Relaxed surfaces of PbZr4Se8 (R-3m)

Miller indices refer to the conventional cell with roughly a = 7.5 Å, c = 21.9 Å. A slab's termination, or an adsorbate's site, needn't be the most stable one. Unless it was free, the lattice is the bulk crystal's, which may come from another functional.

A (02-21) slab (8 Pb, 64 Se and 32 Zr atoms), relaxed in r2SCAN+rVV10:
104
Lattice="15.073 0 0 -3.7683 14.5942 0 0 0 27.9078" pbc="T T F"
Se -1.925 12.032 7.824
Se 9.461 12.026 7.822
Se 0 4.374 7.877
Se 1.857 12.209 7.976
Se 5.681 12.201 7.972
Pb 11.301 14.157 7.98
Se 7.536 4.753 8.107
Se 3.75 4.872 8.163
Se 11.323 4.882 8.17
Zr 0.066 10.895 9.217
Zr 7.47 10.887 9.215
Zr 3.768 10.979 9.226
Zr 11.305 10.789 9.311
Zr 1.856 3.473 9.444
Zr 13.214 3.475 9.444
Zr 5.71 3.523 9.462
Zr 9.366 3.526 9.461
Se -1.838 8.992 9.775
Se 1.898 9.037 9.762
Se 5.636 9.033 9.762
Se 9.377 8.987 9.775
Se 3.773 1.723 10.04
Se 11.3 1.722 10.037
Se -0.001 1.582 10.138
Se 7.538 1.694 10.1
Pb 3.77 6.703 10.35
Pb 11.303 6.725 10.353
Se -0.003 12 11.492
Se 7.54 11.996 11.489
Se 11.304 11.999 11.535
Se 3.77 12.006 11.554
Se 1.845 4.786 11.669
Se 5.67 4.799 11.703
Se 9.406 4.795 11.705
Se 13.225 4.783 11.67
Zr 1.893 10.121 12.34
Zr 5.643 10.118 12.338
Zr -1.913 10.117 12.374
Zr 9.451 10.114 12.372
Zr -0.002 2.907 12.533
Zr 3.738 2.954 12.544
Zr 11.335 2.95 12.543
Zr 7.539 2.94 12.552
Se 0 8.37 13.047
Se 7.537 8.368 13.046
Se 3.767 8.339 13.054
Se 11.306 8.33 13.073
Se 1.873 1.142 13.249
Se 13.202 1.138 13.248
Se 5.662 1.183 13.233
Se 9.41 1.179 13.233
Pb 0.025 13.623 13.956
Pb 7.512 13.619 13.952
Se -1.897 11.51 14.66
Se 1.895 11.469 14.675
Se 5.643 11.465 14.674
Se 9.432 11.506 14.659
Se -0.001 4.319 14.835
Se 3.768 4.28 14.861
Se 7.538 4.31 14.853
Se 11.305 4.278 14.861
Zr -0.031 9.698 15.365
Zr 3.766 9.708 15.356
Zr 7.567 9.695 15.364
Zr 11.307 9.741 15.375
Zr 1.854 2.535 15.536
Zr 13.218 2.532 15.534
Zr 5.662 2.53 15.569
Zr 9.412 2.527 15.568
Se 5.635 7.85 16.204
Se -1.92 7.866 16.238
Se 1.899 7.853 16.203
Se 9.459 7.862 16.239
Se 0.001 0.649 16.373
Se 7.535 0.642 16.354
Se 11.308 0.648 16.416
Se 3.765 0.653 16.419
Pb 0.002 5.923 17.555
Pb 7.535 5.946 17.558
Se 3.767 10.954 17.807
Se 11.305 11.066 17.769
Se 0.005 10.926 17.871
Se 7.532 10.926 17.867
Se 5.668 3.615 18.146
Se 9.407 3.611 18.146
Se 1.928 3.661 18.133
Se 13.142 3.657 18.132
Zr 1.939 9.123 18.446
Zr 5.595 9.125 18.446
Zr -1.909 9.173 18.464
Zr 9.448 9.176 18.464
Zr 0 1.859 18.597
Zr 7.537 1.67 18.682
Zr 3.835 1.762 18.693
Zr 11.239 1.754 18.69
Se -0.019 7.767 19.738
Se 7.555 7.776 19.745
Se 3.769 7.895 19.801
Se 5.623 0.447 19.936
Se 9.448 0.44 19.932
Pb 11.308 13.086 19.928
Se 11.305 8.274 20.031
Se 1.844 0.623 20.086
Se 13.23 0.616 20.084

A (0001) slab (4 Pb, 32 Se and 16 Zr atoms), relaxed in r2SCAN+rVV10:
52
Lattice="7.5365 0 0 0 13.0536 0 0 0 29.4312" pbc="T T F"
Pb 0 0.067 7.86
Se 0 10.813 9.409
Se 1.978 1.109 9.46
Se 5.559 1.109 9.46
Se 0 4.333 9.518
Se 3.768 4.338 9.51
Se 1.894 7.581 9.476
Se 5.643 7.581 9.476
Se 3.768 10.857 9.495
Zr 0 8.587 11.04
Zr 0 2.19 11.09
Zr 1.902 5.438 11.1
Zr 5.634 5.438 11.1
Zr 3.768 8.641 11.076
Zr 1.9 11.923 11.095
Zr 5.637 11.923 11.095
Zr 3.768 2.278 11.171
Se 0 13.029 12.64
Se 3.768 0.007 12.701
Se 0 6.549 12.732
Se 3.768 6.521 12.728
Se 1.838 9.749 12.687
Se 5.698 9.749 12.687
Se 1.877 3.241 12.757
Se 5.659 3.241 12.757
Pb 3.768 10.813 14.646
Pb 0 4.416 14.785
Se 0 2.169 16.73
Se 1.93 5.48 16.744
Se 5.606 5.48 16.744
Se 0 8.708 16.703
Se 3.768 8.68 16.699
Se 1.891 11.988 16.674
Se 5.645 11.988 16.674
Se 3.768 2.2 16.791
Zr 1.869 3.306 18.336
Zr 5.668 3.306 18.336
Zr 1.866 9.791 18.331
Zr 5.67 9.791 18.331
Zr 0 12.952 18.26
Zr 3.768 13.039 18.341
Zr 0 6.588 18.356
Zr 3.768 6.642 18.392
Se 0 4.372 19.936
Se 0 10.891 19.921
Se 3.768 10.897 19.913
Se 1.791 1.067 19.972
Se 5.746 1.067 19.972
Se 3.768 4.416 20.023
Se 1.874 7.648 19.955
Se 5.662 7.648 19.955
Pb 3.768 2.109 21.572

A (01-12) slab (2 Pb, 16 Se and 8 Zr atoms), relaxed in r2SCAN+rVV10 with the first 13 atoms held:
26
Lattice="7.5365 0 0 0 8.426 0 0 0 23.5823" pbc="T T F"
Se 1.857 2.788 10.336
Se 5.68 2.788 10.336
Zr 0 0.843 10.414
Zr 3.768 0.843 10.414
Pb 3.768 5.056 10.414
Se 1.857 7.324 10.493
Se 5.68 7.324 10.493
Se 0 1.127 13.089
Se 3.768 1.081 13.098
Zr 1.884 7.583 13.209
Zr 5.652 7.583 13.209
Se 3.768 5.614 13.329
Se 0 5.66 13.319
Se 0 4.196 6.847
Se 3.768 4.497 7.498
Se 3.768 0.767 7.631
Se 0 0.674 7.73
Zr 1.854 2.646 7.768
Zr 5.682 2.646 7.768
Pb 0 2.272 15.824
Zr 0 5.967 15.849
Zr 3.768 5.99 15.84
Se 1.877 7.876 15.986
Se 5.659 7.876 15.986
Se 1.884 4.278 16.698
Se 5.653 4.278 16.698

A (01-15) slab (3 Pb, 24 Se and 12 Zr atoms), relaxed in r2SCAN+rVV10 with the first 17 atoms held:
39
Lattice="7.5365 0 0 3.7683 13.0536 0 0 0 25.5164" pbc="T T F"
Se 5.68 7.774 10.801
Se 9.393 7.774 10.801
Se 3.768 1.432 11.108
Se 7.537 1.478 11.119
Zr 1.884 3.263 11.843
Zr 5.652 3.263 11.843
Pb 3.768 9.79 11.843
Se 3.768 5.049 12.567
Se 7.537 5.095 12.578
Se 5.68 11.806 12.885
Se 9.393 11.806 12.885
Zr 3.768 0.544 13.647
Zr 7.537 0.544 13.647
Se 1.912 2.335 14.409
Se 5.625 2.335 14.409
Se 3.768 9.047 14.716
Se 7.537 9.093 14.727
Se 7.537 6.987 7.541
Se 3.768 7.116 7.484
Se 7.537 10.554 8.243
Zr 5.679 8.731 8.44
Zr 9.394 8.731 8.44
Pb 3.768 2.118 8.476
Se 3.768 10.541 8.945
Se 1.901 4.135 9.172
Se 5.636 4.135 9.172
Zr 3.768 5.901 10.039
Zr 7.537 5.883 10.015
Pb 7.537 4.719 15.511
Zr 5.663 10.985 15.468
Zr 9.41 10.985 15.468
Se 3.768 12.687 16.217
Se 7.537 12.698 16.218
Se 1.864 6.309 17.079
Se 5.673 6.309 17.079
Zr 3.768 8.188 17.075
Zr 7.537 8.224 17.094
Se 5.631 9.855 18.004
Se 9.442 9.855 18.004

A (02-21) slab (4 Pb, 32 Se and 16 Zr atoms), relaxed in r2SCAN+rVV10 with the first 21 atoms held:
52
Lattice="7.5365 0 0 -3.7683 14.5942 0 0 0 27.1592" pbc="T T F"
Se 1.857 4.685 11.523
Se 5.68 4.685 11.523
Se 0 11.99 11.475
Se 3.768 11.95 11.502
Zr 0 2.919 12.34
Zr 3.768 2.919 12.34
Zr -1.884 10.216 12.34
Zr 1.884 10.216 12.34
Se 1.857 1.152 13.158
Se 5.68 1.152 13.158
Se 3.768 8.442 13.205
Se 0 8.482 13.179
Pb 0 13.621 13.954
Se 0 4.206 14.702
Se 3.768 4.167 14.729
Se -1.912 11.496 14.75
Se 1.912 11.496 14.75
Zr 1.884 2.432 15.567
Zr 5.652 2.432 15.567
Zr 0 9.729 15.567
Zr 3.768 9.729 15.567
Se 0 4.349 7.692
Se -1.859 11.828 7.716
Se 1.859 11.828 7.716
Pb 3.768 13.885 8.031
Se 3.768 4.995 8.177
Zr 0 10.724 9.247
Zr 1.857 3.446 9.253
Zr 5.679 3.446 9.253
Zr 3.768 10.751 9.251
Se 3.768 1.667 9.84
Se -1.862 8.912 9.87
Se 1.862 8.912 9.87
Se 0 1.585 10.011
Pb 3.768 6.722 10.495
Se 0 0.568 16.328
Se -1.904 7.834 16.284
Se 1.904 7.834 16.284
Se 3.768 0.588 16.446
Pb 0 5.797 17.509
Se 3.768 10.846 18.026
Se 1.894 3.535 18.098
Se 5.643 3.535 18.098
Se 0 10.786 18.067
Zr -1.936 8.97 18.6
Zr 1.936 8.97 18.6
Zr 0 1.619 18.666
Zr 3.768 1.638 18.793
Se 0 7.526 19.79
Se 3.768 7.686 19.888
Se 1.875 0.421 19.979
Se 5.662 0.421 19.979

A (10-14) slab (3 Pb, 24 Se and 12 Zr atoms), relaxed in r2SCAN+rVV10 with the first 20 atoms held:
39
Lattice="7.5365 0 0 0 11.3047 0 0 0 29.4329" pbc="T T F"
Pb 3.768 5.024 11.666
Zr 0 10.677 11.666
Zr 3.768 10.677 11.666
Se 0 2.062 11.831
Se 3.768 2.059 11.783
Se 1.912 10.465 13.601
Se 5.625 10.465 13.601
Zr 1.884 1.884 13.749
Zr 5.652 1.884 13.749
Se 1.857 4.608 13.897
Se 5.68 4.608 13.897
Se 0 1.709 15.714
Se 3.768 1.707 15.667
Zr 0 4.396 15.832
Zr 3.768 4.396 15.832
Pb 0 10.049 15.832
Se 0 7.084 15.949
Se 3.768 7.086 15.997
Se 1.857 4.184 17.767
Se 5.68 4.184 17.767
Pb 0 10.055 7.654
Se 0 7.428 8.225
Se 3.768 6.585 8.823
Se 1.913 10.773 9.645
Se 5.624 10.773 9.645
Zr 1.984 8.126 10.037
Zr 5.553 8.126 10.037
Se 0 7.921 11.787
Se 3.768 7.953 12.063
Zr 1.901 6.823 17.878
Zr 5.635 6.823 17.878
Se 1.896 9.619 18.098
Se 5.64 9.619 18.098
Se 0 6.688 19.856
Se 3.768 6.704 19.871
Zr 0 9.24 20.061
Zr 3.768 9.27 20.084
Se 1.883 9.835 21.705
Se 5.653 9.835 21.705

A (10-14) slab (5 Pb, 40 Se and 20 Zr atoms), relaxed in r2SCAN+rVV10 with the first 20 atoms held:
65
Lattice="7.5365 0 0 0 11.3047 0 0 0 37.7647" pbc="T T F"
Zr 0 4.396 15.832
Zr 3.768 4.396 15.832
Pb 0 10.049 15.832
Se 0 7.084 15.949
Se 3.768 7.086 15.997
Se 1.857 4.184 17.767
Se 5.68 4.184 17.767
Zr 1.884 6.909 17.915
Zr 5.652 6.909 17.915
Se 1.912 9.633 18.063
Se 5.625 9.633 18.063
Se 0 6.731 19.833
Se 3.768 6.733 19.88
Pb 3.768 3.768 19.998
Zr 0 9.421 19.998
Zr 3.768 9.421 19.998
Se 3.768 0.803 20.115
Se 0 0.806 20.163
Se 1.912 9.209 21.933
Se 5.625 9.209 21.933
Pb 0 8.986 7.718
Se 3.768 6.92 8.519
Se 0 6.458 8.797
Se 1.838 10.49 9.862
Se 5.698 10.49 9.862
Zr 1.86 7.797 10.148
Zr 5.677 7.797 10.148
Pb 3.768 5.219 10.853
Zr 3.768 10.364 11.691
Se 0 1.89 11.838
Se 3.768 1.881 11.793
Zr 0 10.517 11.893
Se 0 7.809 12.086
Se 3.768 7.75 12.114
Zr 1.924 1.866 13.733
Zr 5.613 1.866 13.733
Se 1.959 10.455 13.74
Se 5.577 10.455 13.74
Se 1.879 4.55 13.907
Se 5.658 4.55 13.907
Se 0 1.729 15.706
Se 3.768 1.694 15.685
Zr 1.885 0.622 22.073
Zr 5.651 0.622 22.073
Se 1.847 3.35 22.225
Se 5.69 3.35 22.225
Se 0 0.437 24.044
Se 3.768 0.438 23.993
Zr 3.768 3.109 24.144
Zr 0 3.101 24.192
Se 0 5.822 24.246
Pb 0 8.773 24.228
Se 3.768 5.854 24.269
Se 1.893 2.955 26.084
Se 5.644 2.955 26.084
Zr 1.907 5.594 26.158
Zr 5.629 5.594 26.158
Se 1.903 8.389 26.445
Se 5.633 8.389 26.445
Se 0 5.427 28.137
Se 3.768 5.44 28.159
Zr 0 7.968 28.399
Zr 3.768 7.995 28.428
Se 1.881 8.525 30.057
Se 5.655 8.525 30.057

A (10-11) slab (2 Pb, 16 Se and 8 Zr atoms), relaxed in r2SCAN+rVV10 with the first 9 atoms held:
26
Lattice="7.5365 0 0 -3.7683 7.5364 0 0 0 27.4098" pbc="T T F"
Zr 0 2.826 12.166
Zr 3.768 2.826 12.166
Se 1.912 1.58 13.661
Se 5.625 1.58 13.661
Se 3.768 5.001 13.749
Se 0 4.976 13.79
Pb 0 0 15.29
Zr -1.884 3.768 15.29
Zr 1.884 3.768 15.29
Se 3.768 1.668 7.343
Se 0 2.565 7.501
Pb 0 6.602 8.46
Zr 1.82 1.832 9.172
Zr 5.716 1.832 9.172
Se 0 0.531 10.594
Se -1.893 4.006 10.606
Se 1.893 4.006 10.606
Se 3.768 0.559 10.776
Se 3.768 2.488 16.831
Se 0 2.526 16.906
Se -1.875 5.937 17.003
Se 1.875 5.937 17.003
Zr 3.768 4.518 18.407
Zr 0 4.569 18.478
Se -1.888 4.11 20.123
Se 1.888 4.11 20.123

A (12-35) slab (5 Pb, 40 Se and 20 Zr atoms), relaxed in r2SCAN+rVV10 with the first 30 atoms held:
65
Lattice="8.426 0 0 3.3705 19.6528 0 0 0 27.6709" pbc="T T F"
Se 4.451 6.462 11.597
Se 6.158 16.306 11.636
Se 8.984 6.396 11.818
Se 10.694 16.261 11.787
Zr 2.528 8.237 12.239
Zr 4.213 18.063 12.239
Se 2.788 0.213 12.692
Se 4.498 10.077 12.66
Se 7.324 0.168 12.843
Se 9.031 10.012 12.881
Zr 0.843 2.023 13.311
Pb 5.056 2.023 13.311
Zr 2.528 11.849 13.311
Se 4.451 13.687 13.741
Se 2.788 3.878 13.779
Se 7.324 3.833 13.93
Se 8.984 13.622 13.961
Zr 9.269 5.636 14.383
Zr 10.954 15.462 14.383
Se 2.788 7.438 14.835
Se 4.498 17.303 14.804
Se 7.324 7.393 14.986
Se 9.031 17.237 15.024
Pb 5.056 9.248 15.454
Zr 9.269 9.248 15.454
Zr 10.954 19.075 15.454
Se 1.081 1.26 15.884
Se 2.788 11.104 15.922
Se 5.614 1.194 16.105
Se 7.324 11.059 16.073
Se 2.551 1.72 7.518
Se 5.669 5.544 7.721
Zr 3.795 3.804 8.246
Se 2.014 5.594 8.617
Se 5.735 9.279 8.71
Zr 4.083 7.226 9.177
Pb 7.531 7.138 9.285
Se 2.188 9.048 9.633
Se 4.166 18.747 9.716
Se 5.853 12.862 9.967
Zr 2.233 1.148 10.066
Zr 4.141 10.771 10.24
Se 4.415 2.801 10.491
Se 2.324 12.662 10.644
Se 8.865 2.853 10.761
Zr 2.438 4.663 11.229
Pb 8.035 14.23 11.256
Zr 4.256 14.475 11.358
Zr 7.497 3.084 16.374
Zr 9.355 12.883 16.435
Se 7.294 14.631 16.899
Se 1.015 4.864 16.993
Se 2.961 14.657 17.013
Zr 7.479 6.623 17.421
Zr 9.41 16.282 17.508
Se 5.855 4.63 17.646
Pb 4.815 16.802 17.584
Se 9.34 8.471 18.099
Se 10.994 18.362 18.09
Se 5.609 8.405 18.283
Zr 7.416 10.294 18.503
Se 9.532 11.994 19.045
Zr 7.714 13.759 19.275
Se 5.861 12.061 19.696
Se 8.624 16.036 20.018

A (12-35) slab (8 Pb, 64 Se and 32 Zr atoms), relaxed in r2SCAN+rVV10 with the first 30 atoms held:
104
Lattice="8.426 0 0 3.3705 19.6528 0 0 0 34.101" pbc="T T F"
Se 2.788 7.438 14.835
Se 4.498 17.303 14.804
Se 7.324 7.393 14.986
Se 9.031 17.237 15.024
Pb 5.056 9.248 15.454
Zr 9.269 9.248 15.454
Zr 10.954 19.075 15.454
Se 1.081 1.26 15.884
Se 2.788 11.104 15.922
Se 5.614 1.194 16.105
Se 7.324 11.059 16.073
Zr 7.583 3.035 16.526
Zr 9.269 12.861 16.526
Se 1.127 4.875 16.947
Se 2.788 14.663 16.978
Se 7.324 14.618 17.129
Se 5.66 4.81 17.168
Zr 7.583 6.647 17.598
Pb 5.056 16.474 17.598
Zr 9.269 16.474 17.598
Se 9.507 8.485 18.028
Se 11.214 18.329 18.066
Se 5.614 8.42 18.248
Se 7.324 18.284 18.217
Zr 5.898 0.434 18.669
Zr 7.583 10.26 18.669
Se 7.843 2.236 19.122
Se 9.553 12.1 19.09
Se 3.953 2.191 19.273
Se 5.66 12.035 19.311
Se 2.631 1.805 7.461
Se 5.703 5.582 7.768
Zr 3.829 3.873 8.296
Se 2.026 5.632 8.649
Se 5.756 9.272 8.714
Zr 4.092 7.243 9.25
Pb 7.6 7.183 9.249
Se 2.184 9.064 9.648
Se 4.095 18.83 9.584
Zr 2.154 1.272 9.988
Se 5.963 12.736 10.097
Zr 4.183 10.696 10.281
Se 4.346 2.854 10.561
Se 2.389 12.622 10.683
Se 8.813 2.94 10.772
Pb 8.154 14.225 11.195
Zr 2.382 4.762 11.287
Zr 4.353 14.312 11.485
Se 6.155 16.24 11.503
Se 4.456 6.497 11.663
Se 10.828 16.128 11.749
Se 8.852 6.487 11.858
Zr 4.278 18.031 12.004
Zr 2.421 8.231 12.277
Se 2.727 0.295 12.481
Se 4.497 10.073 12.708
Se 7.375 0.122 12.847
Se 8.934 10.039 12.878
Pb 5.048 1.955 13.341
Zr 0.8 2.101 13.361
Zr 2.429 11.8 13.356
Se 2.798 3.865 13.802
Se 7.269 3.846 13.946
Se 4.479 13.607 13.907
Se 8.97 13.653 13.926
Zr 9.275 5.639 14.368
Zr 10.929 15.471 14.45
Zr 5.906 4.016 19.69
Zr 7.626 13.867 19.721
Pb 1.701 3.948 19.929
Se 3.902 5.925 20.212
Se 7.835 5.894 20.214
Se 9.536 15.714 20.181
Se 5.662 15.648 20.33
Zr 5.956 7.656 20.777
Zr 7.635 17.497 20.781
Se 3.92 9.459 21.272
Se 7.827 9.47 21.287
Se 9.49 19.393 21.262
Se 5.639 19.297 21.39
Zr 5.944 11.326 21.831
Zr 4.125 1.486 22.039
Pb 10.056 11.218 22.117
Se 3.904 13.114 22.289
Se 5.979 3.409 22.357
Se 7.845 13.148 22.374
Se 2.21 3.3 22.643
Zr 4.029 5.242 22.692
Zr 5.926 14.979 22.875
Se 3.788 16.653 23.109
Se 5.998 6.949 23.383
Se 7.817 16.74 23.393
Zr 4.055 8.741 23.734
Se 2.376 6.802 23.933
Zr 5.898 18.459 23.874
Pb 11.111 19.001 24.209
Se 4.175 0.666 24.496
Se 5.903 10.575 24.471
Se 2.233 10.435 24.813
Zr 3.98 12.427 24.762
Se 5.941 14.157 25.486
Zr 4.018 15.845 25.557
Se 10.645 14.089 25.828
Se 4.563 18.266 26.297
